Relaxed structures from a DFT study of SiH4 adsorbed on bare β-Si3N4(10-10)

They can include metastable forms and reference structures, such as a clean host or a free molecule. Learned potentials proposed many of the starting structures, and made any amorphous part.

A slab (H16N48Si37), relaxed in r2SCAN+rVV10 with the first 48 atoms held:
101
Lattice="11.5584 0 0 -1.5723 11.451 0 0 0 23" pbc="T T F"
H 10.957 0.417 5
H 8.768 2.325 5
H 6.58 4.234 5
H 4.391 6.143 5
H 2.203 8.051 5
H 0.014 9.96 5
H 4.838 0.961 6.159
H 2.649 2.869 6.159
H 0.461 4.778 6.159
H 9.831 6.686 6.159
H 7.642 8.595 6.159
H 5.454 10.504 6.159
Si 10.872 0.317 6.477
Si 8.683 2.225 6.477
Si 6.495 4.134 6.477
Si 4.306 6.042 6.477
Si 2.118 7.951 6.477
Si -0.071 9.859 6.477
N 5.232 0.477 6.955
N 9.247 0.663 6.975
N 3.044 2.386 6.955
N 7.058 2.571 6.975
N 0.855 4.294 6.955
N 4.87 4.48 6.975
N 10.225 6.203 6.955
N 2.681 6.388 6.975
N 8.037 8.111 6.955
N 0.493 8.297 6.975
N 5.848 10.02 6.955
N 9.863 10.205 6.975
N 0.355 1.511 7.179
N 9.725 3.42 7.179
N 7.536 5.328 7.179
N 5.348 7.237 7.179
N 3.159 9.145 7.179
N 0.971 11.054 7.179
Si 1.998 1.187 7.629
Si -0.191 3.095 7.629
Si 9.18 5.003 7.629
Si 6.991 6.912 7.629
Si 4.803 8.82 7.629
Si 2.614 10.729 7.629
Si 6.138 1.516 7.997
Si 3.95 3.425 7.997
Si 1.761 5.333 7.997
Si -0.427 7.242 7.997
Si 8.943 9.15 7.997
Si 6.754 11.059 7.997
N 7.28 0.611 8.902
N 5.07 2.523 8.904
N 2.896 4.421 8.903
N 0.685 6.331 8.903
N 10.076 8.235 8.901
N 7.87 10.15 8.905
N 2.788 10.902 9.348
N -0.036 3.244 9.362
N 7.144 7.063 9.362
N 1.97 1.129 9.474
N 9.157 4.956 9.473
N 4.771 8.766 9.474
Si 3.47 0.538 10.401
Si 1.203 2.534 10.402
Si 10.653 4.381 10.399
Si 8.384 6.359 10.4
Si 6.269 8.198 10.401
Si 3.982 10.17 10.401
Si 7.383 0.753 10.647
Si 5.213 2.642 10.65
Si 3.007 4.578 10.649
Si 0.841 6.477 10.643
Si 10.204 8.394 10.641
Si 8.026 10.278 10.65
Si 8.083 3.73 10.827
Si 3.702 7.563 10.813
Si -0.654 11.362 10.813
N 6.976 2.474 10.87
N 2.599 6.297 10.866
N 9.786 10.11 10.864
N 9.102 0.491 11.01
N 4.724 4.309 11.01
N 0.351 8.13 11.018
Si 10.165 1.694 11.29
Si 5.784 5.516 11.291
N 0.222 1.364 11.358
N 4.265 1.549 11.376
N 9.622 3.253 11.36
N 2.067 3.478 11.379
N 7.403 5.189 11.362
N -0.1 5.376 11.379
N 5.237 7.071 11.356
N 9.26 7.296 11.376
N 3.014 9.006 11.357
N 7.083 9.183 11.382
N 0.87 10.875 11.356
N 4.875 11.1 11.372
Si 1.385 9.302 11.555
H 1.294 9.17 13.305
H 0.755 6.851 13.728
H -1.018 8.612 13.697
Si 0.343 8.216 14.093
H 0.699 8.607 15.474

A slab (H16N48Si37), relaxed in r2SCAN+rVV10 with the first 48 atoms held:
101
Lattice="11.5584 0 0 -1.5723 11.451 0 0 0 23" pbc="T T F"
H 10.957 0.417 5
H 8.768 2.325 5
H 6.58 4.234 5
H 4.391 6.143 5
H 2.203 8.051 5
H 0.014 9.96 5
H 4.838 0.961 6.159
H 2.649 2.869 6.159
H 0.461 4.778 6.159
H 9.831 6.686 6.159
H 7.642 8.595 6.159
H 5.454 10.504 6.159
Si 10.872 0.317 6.477
Si 8.683 2.225 6.477
Si 6.495 4.134 6.477
Si 4.306 6.042 6.477
Si 2.118 7.951 6.477
Si -0.071 9.859 6.477
N 5.232 0.477 6.955
N 9.247 0.663 6.975
N 3.044 2.386 6.955
N 7.058 2.571 6.975
N 0.855 4.294 6.955
N 4.87 4.48 6.975
N 10.225 6.203 6.955
N 2.681 6.388 6.975
N 8.037 8.111 6.955
N 0.493 8.297 6.975
N 5.848 10.02 6.955
N 9.863 10.205 6.975
N 0.355 1.511 7.179
N 9.725 3.42 7.179
N 7.536 5.328 7.179
N 5.348 7.237 7.179
N 3.159 9.145 7.179
N 0.971 11.054 7.179
Si 1.998 1.187 7.629
Si -0.191 3.095 7.629
Si 9.18 5.003 7.629
Si 6.991 6.912 7.629
Si 4.803 8.82 7.629
Si 2.614 10.729 7.629
Si 6.138 1.516 7.997
Si 3.95 3.425 7.997
Si 1.761 5.333 7.997
Si -0.427 7.242 7.997
Si 8.943 9.15 7.997
Si 6.754 11.059 7.997
N 7.28 0.611 8.902
N 5.07 2.523 8.904
N 2.896 4.421 8.903
N 0.685 6.33 8.902
N 10.076 8.235 8.901
N 7.87 10.15 8.905
N 2.788 10.902 9.348
N -0.036 3.245 9.362
N 7.144 7.063 9.362
N 1.97 1.13 9.474
N 9.157 4.956 9.472
N 4.77 8.765 9.474
Si 3.469 0.539 10.4
Si 1.203 2.535 10.402
Si 10.653 4.382 10.399
Si 8.383 6.359 10.4
Si 6.269 8.198 10.401
Si 3.981 10.17 10.402
Si 7.383 0.753 10.647
Si 5.213 2.641 10.65
Si 3.007 4.578 10.648
Si 0.841 6.476 10.642
Si 10.204 8.393 10.642
Si 8.026 10.278 10.651
Si 8.083 3.73 10.827
Si 3.702 7.564 10.812
Si -0.655 11.362 10.813
N 6.975 2.473 10.87
N 2.6 6.297 10.863
N 9.786 10.109 10.866
N 9.102 0.49 11.01
N 4.723 4.308 11.01
N 0.352 8.129 11.018
Si 10.165 1.694 11.291
Si 5.783 5.515 11.29
N 0.222 1.364 11.357
N 4.264 1.549 11.376
N 9.621 3.253 11.359
N 2.067 3.479 11.38
N 7.402 5.188 11.361
N -0.101 5.377 11.38
N 5.237 7.07 11.355
N 9.258 7.296 11.376
N 3.013 9.006 11.358
N 7.082 9.183 11.383
N 0.869 10.876 11.353
N 4.874 11.1 11.372
Si 1.383 9.302 11.555
H 1.251 9.202 13.305
H 1.143 6.825 13.67
H -0.92 8.23 13.751
Si 0.502 8.081 14.092
H 0.844 8.483 15.474

A slab (H16N48Si37), relaxed in r2SCAN+rVV10 with the first 48 atoms held:
101
Lattice="11.5584 0 0 -1.5723 11.451 0 0 0 23" pbc="T T F"
H 10.957 0.417 5
H 8.768 2.325 5
H 6.58 4.234 5
H 4.391 6.143 5
H 2.203 8.051 5
H 0.014 9.96 5
H 4.838 0.961 6.159
H 2.649 2.869 6.159
H 0.461 4.778 6.159
H 9.831 6.686 6.159
H 7.642 8.595 6.159
H 5.454 10.504 6.159
Si 10.872 0.317 6.477
Si 8.683 2.225 6.477
Si 6.495 4.134 6.477
Si 4.306 6.042 6.477
Si 2.118 7.951 6.477
Si -0.071 9.859 6.477
N 5.232 0.477 6.955
N 9.247 0.663 6.975
N 3.044 2.386 6.955
N 7.058 2.571 6.975
N 0.855 4.294 6.955
N 4.87 4.48 6.975
N 10.225 6.203 6.955
N 2.681 6.388 6.975
N 8.037 8.111 6.955
N 0.493 8.297 6.975
N 5.848 10.02 6.955
N 9.863 10.205 6.975
N 0.355 1.511 7.179
N 9.725 3.42 7.179
N 7.536 5.328 7.179
N 5.348 7.237 7.179
N 3.159 9.145 7.179
N 0.971 11.054 7.179
Si 1.998 1.187 7.629
Si -0.191 3.095 7.629
Si 9.18 5.003 7.629
Si 6.991 6.912 7.629
Si 4.803 8.82 7.629
Si 2.614 10.729 7.629
Si 6.138 1.516 7.997
Si 3.95 3.425 7.997
Si 1.761 5.333 7.997
Si -0.427 7.242 7.997
Si 8.943 9.15 7.997
Si 6.754 11.059 7.997
N 7.278 0.608 8.905
N 5.067 2.52 8.907
N 2.895 4.42 8.904
N 0.687 6.334 8.907
N 10.079 8.237 8.905
N 7.87 10.15 8.905
N 2.792 10.905 9.344
N -0.039 3.243 9.36
N 7.142 7.061 9.36
N 1.97 1.134 9.468
N 9.153 4.952 9.471
N 4.776 8.768 9.468
Si 3.467 0.541 10.388
Si 1.199 2.534 10.399
Si 10.649 4.378 10.398
Si 8.38 6.355 10.398
Si 6.268 8.195 10.397
Si 3.983 10.165 10.393
Si 7.379 0.748 10.651
Si 5.209 2.638 10.654
Si 3.003 4.574 10.65
Si 0.836 6.473 10.656
Si 10.202 8.388 10.654
Si 8.023 10.274 10.652
Si 8.079 3.726 10.826
Si 3.698 7.555 10.809
Si -0.661 11.359 10.803
N 6.97 2.468 10.876
N 2.596 6.29 10.869
N 9.782 10.107 10.868
N 9.096 0.485 11.015
N 4.719 4.303 11.016
N 0.349 8.127 11.04
Si 10.161 1.69 11.29
Si 5.78 5.511 11.29
N 5.234 7.066 11.349
N 3.013 9.001 11.34
N 0.867 10.877 11.336
N 0.219 1.361 11.352
N 4.261 1.54 11.38
N 9.617 3.248 11.355
N 2.07 3.468 11.38
N 7.397 5.183 11.357
N -0.103 5.366 11.379
N 9.249 7.292 11.376
N 7.072 9.184 11.381
N 4.862 11.099 11.377
Si 1.384 9.3 11.553
H 1.275 9.198 13.297
H 2.843 11.075 13.48
Si 1.787 10.36 14.217
H 0.554 11.119 14.492
H 2.254 9.568 15.375

A slab (H16N48Si37), relaxed in r2SCAN+rVV10 with the first 48 atoms held:
101
Lattice="11.5584 0 0 -1.5723 11.451 0 0 0 23" pbc="T T F"
H 10.957 0.417 5
H 8.768 2.325 5
H 6.58 4.234 5
H 4.391 6.143 5
H 2.203 8.051 5
H 0.014 9.96 5
H 4.838 0.961 6.159
H 2.649 2.869 6.159
H 0.461 4.778 6.159
H 9.831 6.686 6.159
H 7.642 8.595 6.159
H 5.454 10.504 6.159
Si 10.872 0.317 6.477
Si 8.683 2.225 6.477
Si 6.495 4.134 6.477
Si 4.306 6.042 6.477
Si 2.118 7.951 6.477
Si -0.071 9.859 6.477
N 5.232 0.477 6.955
N 9.247 0.663 6.975
N 3.044 2.386 6.955
N 7.058 2.571 6.975
N 0.855 4.294 6.955
N 4.87 4.48 6.975
N 10.225 6.203 6.955
N 2.681 6.388 6.975
N 8.037 8.111 6.955
N 0.493 8.297 6.975
N 5.848 10.02 6.955
N 9.863 10.205 6.975
N 0.355 1.511 7.179
N 9.725 3.42 7.179
N 7.536 5.328 7.179
N 5.348 7.237 7.179
N 3.159 9.145 7.179
N 0.971 11.054 7.179
Si 1.998 1.187 7.629
Si -0.191 3.095 7.629
Si 9.18 5.003 7.629
Si 6.991 6.912 7.629
Si 4.803 8.82 7.629
Si 2.614 10.729 7.629
Si 6.138 1.516 7.997
Si 3.95 3.425 7.997
Si 1.761 5.333 7.997
Si -0.427 7.242 7.997
Si 8.943 9.15 7.997
Si 6.754 11.059 7.997
N 7.277 0.607 8.905
N 5.067 2.521 8.907
N 2.896 4.421 8.904
N 0.687 6.335 8.907
N 10.079 8.237 8.905
N 7.869 10.149 8.906
N 2.791 10.906 9.344
N -0.038 3.243 9.36
N 7.142 7.06 9.36
N 1.971 1.134 9.468
N 9.153 4.952 9.471
N 4.775 8.767 9.468
Si 3.464 0.539 10.392
Si 1.2 2.533 10.398
Si 10.65 4.378 10.398
Si 8.381 6.354 10.398
Si 6.269 8.194 10.398
Si 3.985 10.168 10.389
Si 3.003 4.574 10.65
Si 7.379 0.749 10.651
Si 5.209 2.637 10.653
Si 0.836 6.474 10.656
Si 10.202 8.389 10.654
Si 8.023 10.274 10.653
Si 8.079 3.726 10.825
Si 3.7 7.556 10.803
Si -0.662 11.357 10.808
N 6.971 2.468 10.876
N 2.597 6.292 10.868
N 9.78 10.106 10.869
N 9.096 0.485 11.016
N 4.719 4.303 11.015
N 0.349 8.127 11.04
Si 10.161 1.69 11.29
Si 5.78 5.511 11.29
N 5.234 7.067 11.35
N 3.015 9.004 11.339
N 0.865 10.874 11.337
N 0.219 1.361 11.351
N 4.265 1.537 11.38
N 9.617 3.248 11.355
N 2.07 3.468 11.378
N 7.397 5.183 11.357
N -0.103 5.366 11.379
N 9.249 7.292 11.376
N 7.071 9.184 11.383
N 4.865 11.095 11.376
Si 1.382 9.302 11.554
H 1.298 9.177 13.296
H 2.955 10.976 13.485
Si 2.387 9.831 14.216
H 3.302 8.707 14.483
H 1.545 10.184 15.379

A slab (H16N48Si37), relaxed in r2SCAN+rVV10 with the first 48 atoms held:
101
Lattice="11.5584 0 0 -1.5723 11.451 0 0 0 23" pbc="T T F"
H 10.957 0.417 5
H 8.768 2.325 5
H 6.58 4.234 5
H 4.391 6.143 5
H 2.203 8.051 5
H 0.014 9.96 5
H 4.838 0.961 6.159
H 2.649 2.869 6.159
H 0.461 4.778 6.159
H 9.831 6.686 6.159
H 7.642 8.595 6.159
H 5.454 10.504 6.159
Si 10.872 0.317 6.477
Si 8.683 2.225 6.477
Si 6.495 4.134 6.477
Si 4.306 6.042 6.477
Si 2.118 7.951 6.477
Si -0.071 9.859 6.477
N 5.232 0.477 6.955
N 9.247 0.663 6.975
N 3.044 2.386 6.955
N 7.058 2.571 6.975
N 0.855 4.294 6.955
N 4.87 4.48 6.975
N 10.225 6.203 6.955
N 2.681 6.388 6.975
N 8.037 8.111 6.955
N 0.493 8.297 6.975
N 5.848 10.02 6.955
N 9.863 10.205 6.975
N 0.355 1.511 7.179
N 9.725 3.42 7.179
N 7.536 5.328 7.179
N 5.348 7.237 7.179
N 3.159 9.145 7.179
N 0.971 11.054 7.179
Si 1.998 1.187 7.629
Si -0.191 3.095 7.629
Si 9.18 5.003 7.629
Si 6.991 6.912 7.629
Si 4.803 8.82 7.629
Si 2.614 10.729 7.629
Si 6.138 1.516 7.997
Si 3.95 3.425 7.997
Si 1.761 5.333 7.997
Si -0.427 7.242 7.997
Si 8.943 9.15 7.997
Si 6.754 11.059 7.997
N 7.239 0.57 8.95
N 5.076 2.514 8.943
N 2.914 4.452 8.933
N 0.72 6.359 8.933
N 10.069 8.245 8.938
N 7.835 10.101 8.955
N -0.063 3.213 9.337
N 2.08 1.256 9.368
N 9.261 5.074 9.367
N 7.086 6.999 9.365
N 4.928 8.945 9.376
N 2.687 10.795 9.366
Si 3.319 0.519 10.337
Si 8.367 6.213 10.339
Si 6.154 8.113 10.282
Si 3.93 10.038 10.285
Si 1.07 2.375 10.367
Si 10.504 4.226 10.365
Si 7.424 0.704 10.686
Si 5.111 2.521 10.706
Si 2.886 4.407 10.691
Si 0.689 6.318 10.691
Si 10.08 8.27 10.7
Si 7.963 10.309 10.685
N 9.032 0.409 11.136
N 6.819 2.296 11.109
N 4.615 4.188 11.1
N 2.426 6.094 11.101
N 0.241 8.002 11.091
N 9.626 9.931 11.091
Si 7.95 3.498 11.177
Si 5.7 5.396 11.199
Si 3.49 7.309 11.222
Si 1.298 9.232 11.18
Si -0.889 11.205 11.182
N 0.086 1.252 11.303
N 9.514 3.102 11.294
N 7.313 5.056 11.27
N 5.136 6.985 11.279
N 2.947 8.892 11.291
N 0.742 10.783 11.278
N 4.231 1.343 11.398
N 1.975 3.281 11.374
N -0.273 5.236 11.376
N 9.066 7.219 11.397
N 6.947 9.102 11.376
N 4.775 11.002 11.365
H 5.697 0.005 12.012
Si 10.047 1.57 12.203
Si 6.961 8.827 13.105
H 7.058 7.387 13.428
H 5.689 9.335 13.683
H 8.098 9.58 13.675

A slab (H16N48Si37), relaxed in r2SCAN+rVV10 with the first 48 atoms held:
101
Lattice="11.5584 0 0 -1.5723 11.451 0 0 0 23" pbc="T T F"
H 10.957 0.417 5
H 8.768 2.325 5
H 6.58 4.234 5
H 4.391 6.143 5
H 2.203 8.051 5
H 0.014 9.96 5
H 4.838 0.961 6.159
H 2.649 2.869 6.159
H 0.461 4.778 6.159
H 9.831 6.686 6.159
H 7.642 8.595 6.159
H 5.454 10.504 6.159
Si 10.872 0.317 6.477
Si 8.683 2.225 6.477
Si 6.495 4.134 6.477
Si 4.306 6.042 6.477
Si 2.118 7.951 6.477
Si -0.071 9.859 6.477
N 5.232 0.477 6.955
N 9.247 0.663 6.975
N 3.044 2.386 6.955
N 7.058 2.571 6.975
N 0.855 4.294 6.955
N 4.87 4.48 6.975
N 10.225 6.203 6.955
N 2.681 6.388 6.975
N 8.037 8.111 6.955
N 0.493 8.297 6.975
N 5.848 10.02 6.955
N 9.863 10.205 6.975
N 0.355 1.511 7.179
N 9.725 3.42 7.179
N 7.536 5.328 7.179
N 5.348 7.237 7.179
N 3.159 9.145 7.179
N 0.971 11.054 7.179
Si 1.998 1.187 7.629
Si -0.191 3.095 7.629
Si 9.18 5.003 7.629
Si 6.991 6.912 7.629
Si 4.803 8.82 7.629
Si 2.614 10.729 7.629
Si 6.138 1.516 7.997
Si 3.95 3.425 7.997
Si 1.761 5.333 7.997
Si -0.427 7.242 7.997
Si 8.943 9.15 7.997
Si 6.754 11.059 7.997
N 7.264 0.614 8.926
N 5.037 2.462 8.938
N 2.884 4.428 8.913
N 0.723 6.356 8.924
N 10.073 8.255 8.921
N 7.884 10.146 8.922
N 9.342 5.148 9.338
N 2.112 1.293 9.372
N -0.122 3.139 9.396
N 4.915 8.936 9.365
N 2.712 10.82 9.382
N 6.939 6.831 9.46
Si 3.372 0.54 10.284
Si 4.028 10.096 10.346
Si 1.205 2.479 10.36
Si 10.506 4.342 10.364
Si 8.408 6.171 10.401
Si 6.155 8.201 10.389
Si 5.253 2.68 10.647
Si 7.335 0.724 10.693
Si 3.001 4.508 10.661
Si 0.752 6.374 10.68
Si 10.119 8.297 10.676
Si 7.943 10.232 10.679
Si 5.889 5.576 10.842
N 4.75 4.336 10.908
N 9.07 0.456 11.017
N 0.296 8.075 11.041
N 9.677 9.984 11.043
Si 10.129 1.712 11.097
N 6.876 2.365 11.091
N 2.479 6.156 11.057
Si 1.377 9.288 11.17
Si -0.823 11.209 11.216
N 0.193 1.31 11.328
N 9.515 3.215 11.325
N 7.395 5.07 11.322
N 5.164 7.036 11.332
Si 3.556 7.362 11.251
N 2.993 8.932 11.327
N 0.821 10.866 11.333
N 4.207 1.53 11.359
N 2.108 3.358 11.375
N -0.172 5.256 11.376
N 9.169 7.209 11.378
N 6.999 9.135 11.389
N 4.783 11.072 11.382
Si 7.89 3.519 11.861
Si 4.03 1.433 13.097
H 7.831 3.404 13.329
H 2.608 1.512 13.497
H 4.594 0.166 13.615
H 4.78 2.587 13.652

A slab (H16N48Si37), relaxed in r2SCAN+rVV10 with the first 48 atoms held:
101
Lattice="11.5584 0 0 -1.5723 11.451 0 0 0 23" pbc="T T F"
H 10.957 0.417 5
H 8.768 2.325 5
H 6.58 4.234 5
H 4.391 6.143 5
H 2.203 8.051 5
H 0.014 9.96 5
H 4.838 0.961 6.159
H 2.649 2.869 6.159
H 0.461 4.778 6.159
H 9.831 6.686 6.159
H 7.642 8.595 6.159
H 5.454 10.504 6.159
Si 10.872 0.317 6.477
Si 8.683 2.225 6.477
Si 6.495 4.134 6.477
Si 4.306 6.042 6.477
Si 2.118 7.951 6.477
Si -0.071 9.859 6.477
N 5.232 0.477 6.955
N 9.247 0.663 6.975
N 3.044 2.386 6.955
N 7.058 2.571 6.975
N 0.855 4.294 6.955
N 4.87 4.48 6.975
N 10.225 6.203 6.955
N 2.681 6.388 6.975
N 8.037 8.111 6.955
N 0.493 8.297 6.975
N 5.848 10.02 6.955
N 9.863 10.205 6.975
N 0.355 1.511 7.179
N 9.725 3.42 7.179
N 7.536 5.328 7.179
N 5.348 7.237 7.179
N 3.159 9.145 7.179
N 0.971 11.054 7.179
Si 1.998 1.187 7.629
Si -0.191 3.095 7.629
Si 9.18 5.003 7.629
Si 6.991 6.912 7.629
Si 4.803 8.82 7.629
Si 2.614 10.729 7.629
Si 6.138 1.516 7.997
Si 3.95 3.425 7.997
Si 1.761 5.333 7.997
Si -0.427 7.242 7.997
Si 8.943 9.15 7.997
Si 6.754 11.059 7.997
N 7.264 0.614 8.926
N 5.038 2.462 8.937
N 2.884 4.427 8.913
N 0.722 6.356 8.924
N 10.073 8.255 8.922
N 7.884 10.146 8.922
N 9.342 5.148 9.338
N 2.111 1.292 9.372
N -0.12 3.141 9.395
N 4.914 8.936 9.365
N 2.713 10.821 9.381
N 6.939 6.831 9.46
Si 3.372 0.539 10.284
Si 4.027 10.095 10.346
Si 1.204 2.479 10.359
Si 10.506 4.341 10.364
Si 8.407 6.171 10.401
Si 6.154 8.2 10.389
Si 5.252 2.68 10.646
Si 7.333 0.723 10.694
Si 3 4.507 10.661
Si 0.751 6.373 10.68
Si 10.118 8.296 10.676
Si 7.942 10.232 10.679
Si 5.888 5.576 10.841
N 4.75 4.336 10.907
N 9.069 0.455 11.019
N 0.295 8.074 11.041
N 9.677 9.983 11.043
Si 10.127 1.71 11.101
N 6.875 2.365 11.093
N 2.479 6.155 11.057
Si 1.376 9.286 11.17
Si -0.823 11.208 11.214
N 0.192 1.31 11.327
N 9.514 3.214 11.324
N 7.395 5.069 11.321
N 5.163 7.035 11.332
Si 3.556 7.362 11.252
N 2.992 8.932 11.327
N 0.82 10.865 11.332
N 4.204 1.532 11.359
N 2.107 3.358 11.376
N -0.174 5.255 11.377
N 9.168 7.209 11.378
N 6.997 9.135 11.39
N 4.78 11.071 11.382
Si 7.89 3.518 11.861
Si 4.007 1.466 13.096
H 7.831 3.404 13.329
H 2.578 1.484 13.477
H 4.625 0.237 13.645
H 4.696 2.663 13.636
